Relaxed structures: I41/amd Sn(100) on Fm-3m AcH2(110)

4 cells of Sn(100) on 3 of AcH2(110), with [010] along [001]; the film is strained by +1.1% and −1.8% in the plane and −0.1% along its normal. The learned potential PET-MAD placed the film on the substrate, for up to three pairs of terminations. DFT then relaxed up to 6 Å on each side of the interface, with the rest of the substrate held and the rest of the film rigid, and the same atoms of each slab alone.

The strained slab of I41/amd Sn(100) alone (Sn32), relaxed in r2SCAN+rVV10:
32
Lattice="0 5.9013 0 -12.5185 0 0 0 0 21.6" pbc="T T F"
Sn -11.758 0.17 6.575
Sn -8.634 0.166 6.571
Sn -5.503 0.171 6.58
Sn -2.381 0.172 6.59
Sn -11.779 3.121 6.579
Sn -8.646 3.117 6.582
Sn -5.518 3.12 6.576
Sn -2.385 3.121 6.566
Sn -10.281 0.158 9.309
Sn -7.154 0.157 9.312
Sn -4.024 0.16 9.321
Sn -0.888 0.161 9.314
Sn -10.111 3.109 9.315
Sn -6.979 3.109 9.314
Sn -3.845 3.111 9.304
Sn -0.718 3.111 9.312
Sn -11.564 0.158 12.269
Sn -8.434 0.158 12.269
Sn -5.304 0.158 12.269
Sn -2.175 0.158 12.269
Sn -11.957 3.106 12.268
Sn -8.828 3.106 12.268
Sn -5.698 3.106 12.268
Sn -2.568 3.106 12.268
Sn -10.265 0.163 15.034
Sn -7.135 0.163 15.034
Sn -4.005 0.163 15.034
Sn -0.876 0.163 15.034
Sn -10.154 3.113 15.028
Sn -7.024 3.113 15.028
Sn -3.895 3.113 15.028
Sn -0.765 3.113 15.028
